Relaxed structures: RuZnSn4

In RuZnSn4, one Ru atom in 4 was replaced by Mn, Cu or Ag. All runs used one cell of 24 atoms, in which the atoms and the lattice relaxed.

RuZnSn4 (I4/mcm), relaxed in HISS:
{"group": "I4/mcm", "cell": {"a": 6.699, "c": 10.884}, "sites": [["Ru", "4a", 0, 0, 0.25], ["Sn", "16l", 0.1552, 0.3448, 0.1373], ["Zn", "4c", 0, 0, 0]]}

RuZnSn4 (I4/mcm), relaxed in HSE06:
{"group": "I4/mcm", "cell": {"a": 6.74, "c": 10.947}, "sites": [["Ru", "4a", 0, 0, 0.25], ["Sn", "16l", 0.1553, 0.3447, 0.1375], ["Zn", "4c", 0, 0, 0]]}

Mn substituting for Ru in RuZnSn4 (I4/mcm), 1 in 4, relaxed in r2SCAN:
{"group": "P422", "cell": {"a": 6.762, "c": 10.908}, "sites": [["Mn", "1b", 0, 0, 0.5], ["Ru", "1a", 0, 0, 0], ["Ru", "1c", 0.5, 0.5, 0], ["Ru", "1d", 0.5, 0.5, 0.5], ["Sn", "8p", 0.1529, 0.3405, 0.6111], ["Sn", "8p", 0.1556, 0.3446, 0.8871], ["Zn", "2g", 0, 0, 0.253], ["Zn", "2h", 0.5, 0.5, 0.2518]]}

Mn substituting for Ru in RuZnSn4 (I4/mcm), 1 in 4, relaxed in PBEsol:
{"group": "P422", "cell": {"a": 6.712, "c": 10.867}, "sites": [["Mn", "1b", 0, 0, 0.5], ["Ru", "1a", 0, 0, 0], ["Ru", "1c", 0.5, 0.5, 0], ["Ru", "1d", 0.5, 0.5, 0.5], ["Sn", "8p", 0.1532, 0.34, 0.6113], ["Sn", "8p", 0.1561, 0.3442, 0.8869], ["Zn", "2g", 0, 0, 0.2528], ["Zn", "2h", 0.5, 0.5, 0.2518]]}

Mn substituting for Ru in RuZnSn4 (I4/mcm), 1 in 4, relaxed in HISS:
{"group": "P422", "cell": {"a": 6.677, "c": 10.865}, "sites": [["Mn", "1b", 0, 0, 0.5], ["Ru", "1a", 0, 0, 0], ["Ru", "1c", 0.5, 0.5, 0], ["Ru", "1d", 0.5, 0.5, 0.5], ["Sn", "8p", 0.1532, 0.3403, 0.6114], ["Sn", "8p", 0.1559, 0.3444, 0.8874], ["Zn", "2g", 0, 0, 0.2534], ["Zn", "2h", 0.5, 0.5, 0.2517]]}

Mn substituting for Ru in RuZnSn4 (I4/mcm), 1 in 4, relaxed in HSE06:
{"group": "P422", "cell": {"a": 6.723, "c": 10.908}, "sites": [["Mn", "1b", 0, 0, 0.5], ["Ru", "1a", 0, 0, 0], ["Ru", "1c", 0.5, 0.5, 0], ["Ru", "1d", 0.5, 0.5, 0.5], ["Sn", "8p", 0.1531, 0.3403, 0.6109], ["Sn", "8p", 0.1559, 0.3444, 0.8874], ["Zn", "2g", 0, 0, 0.2532], ["Zn", "2h", 0.5, 0.5, 0.2518]]}

Cu substituting for Ru in RuZnSn4 (I4/mcm), 1 in 4, relaxed in r2SCAN:
{"group": "P422", "cell": {"a": 6.773, "c": 11.17}, "sites": [["Cu", "1b", 0, 0, 0.5], ["Ru", "1a", 0, 0, 0], ["Ru", "1c", 0.5, 0.5, 0], ["Ru", "1d", 0.5, 0.5, 0.5], ["Sn", "8p", 0.1569, 0.3459, 0.8893], ["Sn", "8p", 0.1592, 0.3437, 0.616], ["Zn", "2g", 0, 0, 0.2455], ["Zn", "2h", 0.5, 0.5, 0.2457]]}

Cu substituting for Ru in RuZnSn4 (I4/mcm), 1 in 4, relaxed in PBEsol:
{"group": "P422", "cell": {"a": 6.719, "c": 11.13}, "sites": [["Cu", "1b", 0, 0, 0.5], ["Ru", "1a", 0, 0, 0], ["Ru", "1c", 0.5, 0.5, 0], ["Ru", "1d", 0.5, 0.5, 0.5], ["Sn", "8p", 0.1574, 0.3453, 0.8889], ["Sn", "8p", 0.1596, 0.3427, 0.6159], ["Zn", "2g", 0, 0, 0.2454], ["Zn", "2h", 0.5, 0.5, 0.246]]}

Cu substituting for Ru in RuZnSn4 (I4/mcm), 1 in 4, relaxed in HISS:
{"group": "P422", "cell": {"a": 6.711, "c": 11.131}, "sites": [["Cu", "1b", 0, 0, 0.5], ["Ru", "1a", 0, 0, 0], ["Ru", "1c", 0.5, 0.5, 0], ["Ru", "1d", 0.5, 0.5, 0.5], ["Sn", "8p", 0.157, 0.346, 0.89], ["Sn", "8p", 0.1603, 0.3455, 0.6168], ["Zn", "2g", 0, 0, 0.2455], ["Zn", "2h", 0.5, 0.5, 0.2447]]}

Cu substituting for Ru in RuZnSn4 (I4/mcm), 1 in 4, relaxed in HSE06:
{"group": "P422", "cell": {"a": 6.75, "c": 11.196}, "sites": [["Cu", "1b", 0, 0, 0.5], ["Ru", "1a", 0, 0, 0], ["Ru", "1c", 0.5, 0.5, 0], ["Ru", "1d", 0.5, 0.5, 0.5], ["Sn", "8p", 0.1571, 0.3459, 0.8901], ["Sn", "8p", 0.1603, 0.3448, 0.6161], ["Zn", "2g", 0, 0, 0.2446], ["Zn", "2h", 0.5, 0.5, 0.2449]]}

Ag substituting for Ru in RuZnSn4 (I4/mcm), 1 in 4, relaxed in r2SCAN:
{"group": "P422", "cell": {"a": 6.821, "c": 11.21}, "sites": [["Ag", "1b", 0, 0, 0.5], ["Ru", "1a", 0, 0, 0], ["Ru", "1c", 0.5, 0.5, 0], ["Ru", "1d", 0.5, 0.5, 0.5], ["Sn", "8p", 0.1568, 0.3463, 0.8902], ["Sn", "8p", 0.1637, 0.3521, 0.6185], ["Zn", "2g", 0, 0, 0.2425], ["Zn", "2h", 0.5, 0.5, 0.2426]]}

Ag substituting for Ru in RuZnSn4 (I4/mcm), 1 in 4, relaxed in PBEsol:
{"group": "P422", "cell": {"a": 6.764, "c": 11.162}, "sites": [["Ag", "1b", 0, 0, 0.5], ["Ru", "1a", 0, 0, 0], ["Ru", "1c", 0.5, 0.5, 0], ["Ru", "1d", 0.5, 0.5, 0.5], ["Sn", "8p", 0.1571, 0.3456, 0.8897], ["Sn", "8p", 0.1637, 0.3508, 0.6181], ["Zn", "2g", 0, 0, 0.2429], ["Zn", "2h", 0.5, 0.5, 0.243]]}

Ag substituting for Ru in RuZnSn4 (I4/mcm), 1 in 4, relaxed in HISS:
{"group": "P422", "cell": {"a": 6.756, "c": 11.166}, "sites": [["Ag", "1b", 0, 0, 0.5], ["Ru", "1a", 0, 0, 0], ["Ru", "1c", 0.5, 0.5, 0], ["Ru", "1d", 0.5, 0.5, 0.5], ["Sn", "8p", 0.1569, 0.3464, 0.8907], ["Sn", "8p", 0.164, 0.3532, 0.619], ["Zn", "2g", 0, 0, 0.2428], ["Zn", "2h", 0.5, 0.5, 0.2417]]}

Ag substituting for Ru in RuZnSn4 (I4/mcm), 1 in 4, relaxed in HSE06:
{"group": "P422", "cell": {"a": 6.796, "c": 11.226}, "sites": [["Ag", "1b", 0, 0, 0.5], ["Ru", "1a", 0, 0, 0], ["Ru", "1c", 0.5, 0.5, 0], ["Ru", "1d", 0.5, 0.5, 0.5], ["Sn", "8p", 0.157, 0.3463, 0.8907], ["Sn", "8p", 0.1641, 0.3525, 0.6183], ["Zn", "2g", 0, 0, 0.2422], ["Zn", "2h", 0.5, 0.5, 0.2418]]}
